Relaxed structures: P4/mbm Nb3B2(110) on Pnma YScO3(100)

3 cells of Nb3B2(110) on 2 of YScO3(100), with [001] along [01-1]; the film is strained by +2.3% and −3.4% in the plane and +0.7% along its normal. The learned potential PET-MAD placed the film on the substrate, for up to three pairs of terminations. DFT then relaxed up to 6 Å on each side of the interface, with the rest of the substrate held and the rest of the film rigid, and the same atoms of each slab alone.

The strained slab of P4/mbm Nb3B2(110) alone (36 B and 54 Nb atoms), relaxed in r2SCAN+rVV10:
90
Lattice="5.4169 7.8883 0 -5.4169 7.8883 0 0 0 26.88" pbc="T T F"
Nb 0.69 1.325 6.932
Nb 2.495 3.954 6.932
Nb 4.305 6.58 6.931
Nb -3.951 6.699 7.589
Nb -2.146 9.328 7.589
Nb -0.34 11.958 7.589
B -1.127 2.628 8.319
B 0.679 5.257 8.319
B 2.485 7.887 8.319
Nb -1.499 4.852 8.986
B -2.22 7.408 9.019
Nb 0.307 7.481 8.986
B -3.753 8.511 9.043
B -0.415 10.037 9.019
Nb 2.112 10.111 8.986
B -1.947 11.141 9.043
B 1.391 12.666 9.02
B -0.141 13.77 9.044
Nb 1.029 3.053 9.083
Nb 2.834 5.683 9.083
Nb 4.64 8.312 9.082
B -1.18 2.676 10.068
B 0.625 5.306 10.067
B 2.431 7.935 10.068
Nb -3.879 6.629 10.62
Nb -2.074 9.258 10.62
Nb -0.268 11.888 10.62
Nb -1.178 6.628 11.202
Nb 0.627 9.257 11.202
Nb 2.433 11.887 11.202
Nb 0.638 1.36 11.267
Nb 2.444 3.99 11.267
Nb 4.25 6.619 11.267
Nb -0.287 4.005 11.886
Nb 1.518 6.635 11.886
Nb 3.324 9.264 11.885
B -2.972 7.935 12.516
B -1.166 10.565 12.516
B 0.639 13.194 12.516
B -0.422 2.151 13.442
B -1.941 3.228 13.443
B 1.384 4.78 13.442
Nb -2.595 5.698 13.443
B -0.135 5.858 13.443
B 3.189 7.41 13.442
Nb -5.185 7.565 13.442
Nb -0.79 8.327 13.443
B 1.671 8.487 13.443
Nb -3.379 10.195 13.442
Nb 1.016 10.957 13.443
Nb -1.574 12.824 13.442
B -2.986 7.947 14.371
B -1.181 10.576 14.371
B 0.625 13.206 14.371
Nb -0.29 4.008 14.997
Nb 1.515 6.637 14.997
Nb 3.321 9.267 14.997
Nb 0.625 1.373 15.605
Nb 2.431 4.002 15.605
Nb 4.237 6.632 15.605
Nb -1.176 6.627 15.689
Nb 0.63 9.256 15.689
Nb 2.435 11.885 15.689
Nb -3.898 6.643 16.249
Nb -2.092 9.272 16.249
Nb -0.287 11.902 16.249
B -1.202 2.694 16.836
B 0.604 5.324 16.836
B 2.41 7.953 16.836
Nb 1.028 3.053 17.766
Nb 2.833 5.683 17.766
B -2.237 7.423 17.823
Nb 4.639 8.312 17.766
B -3.763 8.515 17.818
B -0.431 10.052 17.823
B -1.957 11.144 17.818
B 1.374 12.682 17.823
B -0.151 13.774 17.818
Nb -1.491 4.856 17.918
Nb 0.314 7.485 17.918
Nb 2.12 10.115 17.918
B -1.124 2.632 18.57
B 0.682 5.262 18.57
B 2.488 7.891 18.57
Nb -3.94 6.686 19.258
Nb -2.134 9.315 19.258
Nb -0.329 11.945 19.258
Nb 0.618 1.372 19.901
Nb 2.424 4.001 19.901
Nb 4.229 6.631 19.901
